Relaxed structures: P-3m1 ZrS2(0001) on P42/nmc HfO2(101)

2 cells of ZrS2(0001) on 1 of HfO2(101), with [11-20] along [010]; the film is strained by −1.7% and −3.1% in the plane and +2.6% along its normal. The learned potential PET-MAD placed the film on the substrate, for up to three pairs of terminations. DFT then relaxed up to 6 Å on each side of the interface, with the rest of the substrate held and the rest of the film rigid, and the same atoms of each slab alone.

The interface (14 Hf, 28 O, 16 S and 8 Zr atoms), relaxed in r2SCAN+rVV10:
66
Lattice="3.5642 0 0 0 6.265 0 0 0 56" pbc="T T F"
O 1.766 5.683 6.84
O 0 2.238 7.043
Hf 1.776 1.302 7.675
Hf 0.012 4.524 7.771
O 1.786 3.644 8.355
O 3.558 0.114 8.6
O 1.778 1.509 9.742
O 0.002 4.261 10.005
Hf 0.001 0.277 10.644
Hf 1.781 3.38 10.6
O 1.782 5.679 11.228
O 0 2.149 11.495
O 1.782 3.565 12.685
O 0 0.022 12.969
Hf 0 2.3 13.559
Hf 1.782 5.433 13.559
O 1.782 1.446 14.15
O 0 4.168 14.434
O 1.782 5.593 15.616
O 0 2.05 15.9
Hf 1.782 1.196 16.491
Hf 0 4.328 16.491
O 1.782 3.474 17.081
O 0 6.196 17.366
O 1.782 1.356 18.547
O 0 4.077 18.831
Hf 0 0.091 19.422
Hf 1.782 3.223 19.422
O 1.782 5.502 20.013
O 0 1.959 20.297
O 1.782 3.372 21.487
O 0 6.121 21.759
Hf 1.782 5.25 22.338
Hf 0 2.139 22.378
O 1.782 1.262 22.984
O 0 4.02 23.224
O 1.782 5.405 24.382
O 0 1.9 24.626
Hf 1.782 1.014 25.214
Hf 0 4.217 25.284
O 1.782 3.277 25.903
O 0 6.11 26.1
S 1.783 1.037 28.497
S 0.001 4.169 28.52
Zr 0.001 2.088 29.991
Zr 1.783 5.217 29.997
S 0.001 0.01 31.472
S 1.783 3.137 31.472
S 1.783 1.052 34.419
S 0.001 4.185 34.419
Zr 0.002 2.102 35.903
Zr 1.784 5.234 35.903
S 0 0.021 37.385
S 1.782 3.153 37.385
S 1.783 1.052 40.43
S 0.001 4.185 40.43
Zr 0.002 2.102 41.914
Zr 1.784 5.234 41.914
S 0 0.021 43.396
S 1.782 3.153 43.396
S 1.781 1.068 46.342
S 3.563 4.2 46.342
Zr 3.563 2.123 47.819
Zr 1.781 5.256 47.819
S 0 0.036 49.301
S 1.782 3.169 49.301

The strained slab of P-3m1 ZrS2(0001) alone (16 S and 8 Zr atoms), relaxed in r2SCAN+rVV10:
24
Lattice="3.5642 0 0 0 6.265 0 0 0 34.56" pbc="T T F"
S 1.787 1.014 6.902
S 0.005 4.144 6.899
Zr 0.01 2.064 8.385
Zr 1.789 5.197 8.38
S 1.789 3.119 9.859
S 0.005 6.249 9.857
S 1.791 1.032 12.78
S 0.009 4.165 12.78
Zr 0.011 2.082 14.263
Zr 1.793 5.214 14.263
S 0.008 0.001 15.745
S 1.79 3.133 15.745
S 1.791 1.032 18.791
S 0.009 4.165 18.791
Zr 0.011 2.082 20.274
Zr 1.793 5.214 20.274
S 0.008 0.001 21.756
S 1.79 3.133 21.756
S 1.79 1.048 24.702
S 0.008 4.18 24.702
Zr 0.007 2.103 26.179
Zr 1.789 5.236 26.179
S 0.009 0.016 27.661
S 1.791 3.149 27.661
